Relaxed surfaces of Y2Zn3 (Cmcm)

Miller indices refer to the conventional cell with roughly a = 3.6 Å, b = 26.6 Å, c = 4.4 Å. A slab's termination, or an adsorbate's site, needn't be the most stable one. Unless it was free, the lattice is the bulk crystal's, which may come from another functional.

A (010) slab (4 Y and 6 Zn atoms), relaxed in r2SCAN:
10
Lattice="3.6646 0 0 0 4.3856 0 0 0 26.3619" pbc="T T F"
Y 0 1.096 7.751
Zn 1.832 3.289 8.676
Zn 1.832 1.096 10.061
Y 0 3.289 11.262
Zn 1.832 1.096 12.565
Zn 1.832 3.289 13.797
Y 0 1.096 15.1
Zn 1.832 3.289 16.301
Zn 1.832 1.096 17.686
Y 0 3.289 18.611

A (131) slab (16 Y and 24 Zn atoms, net moment 3 μB), relaxed in r2SCAN with the first 20 atoms held:
40
Lattice="5.7152 0 0 -2.1905 13.9842 0 0 0 24.6399" pbc="T T F"
Zn 3.858 6.215 10.331
Zn -0.174 2.076 10.496
Y 1.001 7.182 10.637
Zn -0.682 12.058 10.705
Y 2.683 3.308 10.886
Y 2.176 13.22 11.073
Zn -0.174 4.471 11.254
Y 3.858 9.347 11.322
Zn 1.508 0.469 11.463
Zn 1.001 10.313 11.628
Zn 1.508 5.367 13.012
Zn 3.191 1.228 13.177
Y 4.366 6.334 13.318
Zn 2.683 11.21 13.386
Y 0.334 2.46 13.567
Y -0.174 12.372 13.754
Zn 3.191 3.623 13.935
Y 1.508 8.499 14.003
Zn 2.683 13.605 14.144
Zn -1.349 9.465 14.309
Zn 0.319 7.061 7.862
Y 3.249 7.952 8.004
Zn 1.877 2.812 8.148
Y 4.894 4.173 8.311
Zn 1.512 12.823 8.27
Y -1.298 13.965 8.493
Zn 1.999 5.266 8.624
Y 0.387 10.151 8.666
Zn 3.732 1.268 8.853
Zn 3.226 11.052 8.961
Zn -0.717 4.628 15.679
Zn 0.968 0.429 15.787
Y 2.122 5.53 15.974
Zn 0.51 10.414 16.016
Y 3.807 1.715 16.147
Y 3.331 11.508 16.329
Zn 0.997 2.858 16.37
Zn 0.632 12.868 16.492
Y -0.74 7.729 16.636
Zn 2.19 8.62 16.778

A (111) slab (16 Y and 24 Zn atoms, net moment 3 μB), relaxed in r2SCAN:
40
Lattice="5.7152 0 0 1.1749 13.4068 0 0 0 25.7451" pbc="T T F"
Y 2.943 11.464 7.927
Zn 5.767 10.301 8.102
Zn 5.693 12.727 8.441
Y 1.822 5.52 8.548
Y 4.705 7.72 8.724
Zn 4.623 4.684 8.849
Zn 1.825 8.707 9.018
Zn 0.706 0.53 9.601
Y 3.626 1.904 9.578
Zn 0.715 3.016 9.843
Zn 3.877 10.057 10.286
Zn 3.868 12.587 10.506
Y 1.059 11.221 10.825
Zn 2.731 4.354 11.026
Y 5.588 5.318 11.481
Zn 5.556 8.518 11.492
Y 2.694 7.583 11.674
Zn 4.34 0.271 12.06
Zn 4.32 2.794 12.358
Y 1.458 1.496 12.452
Y 4.098 11.026 13.293
Zn 1.235 9.728 13.387
Zn 1.216 12.251 13.685
Y 2.862 4.939 14.072
Zn 5.716 4.004 14.253
Y 5.683 7.204 14.264
Zn 2.825 8.168 14.72
Y 4.497 1.301 14.92
Zn 2.863 13.342 15.239
Zn 1.679 2.465 15.459
Zn 4.841 9.505 15.902
Zn 4.85 11.992 16.145
Y 1.93 10.618 16.167
Zn 3.731 3.815 16.727
Zn 0.933 7.838 16.897
Y 0.851 4.802 17.021
Y 3.734 7.002 17.197
Zn 6.753 13.202 17.304
Zn 5.504 2.221 17.643
Y 2.613 1.058 17.818

A (170) slab (16 Y and 24 Zn atoms, net moment 4.5 μB), relaxed in r2SCAN with the first 20 atoms held:
40
Lattice="4.3856 0 0 0 18.5007 0 0 0 24.2045" pbc="T T F"
Zn 1.096 4.798 10.312
Zn 1.096 12.705 10.291
Zn 3.289 18.054 10.352
Y 1.096 7.797 10.655
Y 3.289 2.649 10.788
Y 1.096 15.852 10.776
Y 3.289 10.704 10.909
Zn 1.096 0.447 11.212
Zn 3.289 5.796 11.273
Zn 3.289 13.703 11.251
Zn 1.096 10.164 12.932
Zn 1.096 2.257 12.953
Zn 3.289 15.513 12.993
Y 1.096 5.256 13.296
Y 3.289 0.108 13.429
Y 1.096 13.311 13.417
Y 3.289 8.163 13.55
Zn 3.289 3.255 13.914
Zn 3.289 11.162 13.892
Zn 1.096 16.407 13.853
Zn 1.096 7.124 7.892
Zn 1.096 15.139 7.94
Zn 3.289 1.819 8.008
Y 1.096 10.212 8.082
Y 1.096 18.26 8.23
Y 3.289 5.083 8.253
Y 3.289 13.175 8.307
Zn 3.289 8.223 8.64
Zn 3.289 16.144 8.641
Zn 1.096 2.824 8.662
Zn 3.289 13.136 15.543
Zn 1.096 7.737 15.565
Zn 1.096 18.317 15.564
Y 1.096 2.785 15.898
Y 1.096 10.877 15.951
Y 3.289 16.201 15.975
Y 3.289 5.748 16.122
Zn 1.096 14.141 16.196
Zn 3.289 0.821 16.264
Zn 3.289 8.836 16.313
